Relaxed structures from a DFT study of a free-standing (111) film of 5 cation layers cut from polar orthorhombic (Pca21) HfO2; polar axis c, with 1 × (Cl⁻ added on the positive face and H⁺ added on the negative face) per 45 Å² cell

They can include metastable forms, forms that only their symmetry keeps from distorting, and reference structures, such as a clean host or a free molecule. Many lattices were held, and may come from another functional. Learned potentials proposed many of the starting structures, and made any amorphous part.

A film (1 Cl, 1 H, 20 Hf and 40 O atoms), relaxed in r2SCAN+rVV10:
62
Lattice="7.1084 0 0 3.5377 6.319 0 0 0 29.7" pbc="T T F"
Cl 5.77 4.475 6.976
O 8.687 5.684 8.044
O 0.694 0.326 8.083
O 3.606 2.532 8.222
Hf 3.5 4.874 8.686
Hf 5.207 1.303 8.947
Hf 1.808 1.701 8.958
O 6.86 2.567 9.014
Hf 7.168 4.618 9.069
O 3.332 0.304 9.582
O 9.025 3.728 9.733
O 5.052 4.608 9.939
O 6.276 0.004 10.221
O 4.597 2.048 10.866
O 1.57 1.414 10.965
O 7.205 4.627 11.248
Hf 3.454 0.466 11.712
Hf 5.322 3.706 11.794
Hf 8.77 3.355 11.897
Hf 7.112 0.243 12.017
O 3.338 4.463 12.109
O 6.908 2.301 12.504
O 5.432 5.742 12.684
O 5.117 0.201 12.831
O 2.821 2 13.06
O 8.137 4.05 13.829
O 5.12 3.411 13.898
O 7.196 0.301 14.237
Hf 6.975 2.463 14.635
Hf 5.196 5.334 14.822
Hf 8.869 5.704 14.759
Hf 3.551 2.247 14.939
O 3.341 0.143 14.987
O 3.33 4.293 15.45
O 5.408 1.432 15.621
O 1.557 2.173 15.735
O 6.381 4.012 15.992
O 4.595 6.014 16.775
O 8.678 5.439 16.86
O 3.617 2.303 17.165
Hf 3.406 4.466 17.562
Hf 1.765 1.36 17.685
Hf 5.177 1.045 17.816
O 6.885 2.141 17.91
Hf 7.097 4.27 17.857
O 6.861 6.284 18.403
O 8.939 3.437 18.535
O 5.112 4.112 18.641
O 9.96 6.009 18.956
O 4.541 1.717 19.732
O 1.566 1.151 19.77
O 7.173 4.341 20.102
Hf 3.402 0.11 20.603
Hf 8.656 2.978 20.613
Hf 5.271 3.464 20.56
O 3.261 4.043 20.914
Hf 10.482 6.302 20.851
O 6.804 2.129 21.321
O 5.233 5.44 21.374
O 8.636 6.11 21.6
O 2.649 1.644 21.956
H 3.145 1.933 22.724

A film (1 Cl, 1 H, 20 Hf and 40 O atoms), relaxed in r2SCAN+rVV10:
62
Lattice="7.1084 0 0 3.5377 6.319 0 0 0 29.9" pbc="T T F"
Cl 8.148 3.29 7.013
O 0.993 0.062 8.158
O 8.708 5.82 8.262
O 3.653 2.593 8.438
Hf 3.428 4.891 8.927
Hf 1.769 1.696 8.986
Hf 5.122 1.358 9.189
O 6.81 2.494 9.288
Hf 7.242 4.568 9.253
O 3.321 0.272 9.755
O 9.008 3.731 9.946
O 5.133 4.482 9.99
O 9.911 6.306 10.365
O 1.569 1.416 11.088
O 4.562 2.023 11.1
O 7.217 4.624 11.412
Hf 3.419 0.449 11.874
Hf 5.336 3.7 11.937
Hf 8.778 3.323 12.063
Hf 7.121 0.251 12.186
O 3.356 4.444 12.226
O 6.901 2.296 12.665
O 5.416 5.72 12.835
O 5.117 0.173 12.978
O 2.782 1.975 13.241
O 8.132 4.034 13.995
O 5.11 3.396 14.052
O 7.194 0.29 14.401
Hf 6.968 2.452 14.799
Hf 8.86 5.693 14.912
Hf 5.186 5.314 14.986
O 3.332 0.125 15.141
Hf 3.541 2.233 15.103
O 3.322 4.28 15.609
O 5.398 1.418 15.781
O 1.546 2.161 15.903
O 6.367 3.996 16.156
O 4.588 5.998 16.936
O 8.667 5.423 17.019
O 3.607 2.288 17.327
Hf 3.394 4.451 17.723
Hf 1.754 1.344 17.847
Hf 5.167 1.028 17.977
Hf 7.088 4.255 18.021
O 6.875 2.126 18.071
O 6.851 6.269 18.564
O 8.929 3.422 18.698
O 5.101 4.097 18.803
O 9.95 5.994 19.116
O 1.555 1.136 19.932
O 4.531 1.701 19.893
O 7.161 4.325 20.265
Hf 5.259 3.448 20.721
Hf 3.391 0.095 20.763
Hf 8.645 2.962 20.775
Hf 10.47 6.287 21.012
O 3.25 4.028 21.074
O 6.792 2.113 21.483
O 5.221 5.425 21.538
O 8.625 6.093 21.76
O 2.639 1.629 22.118
H 3.135 1.917 22.887
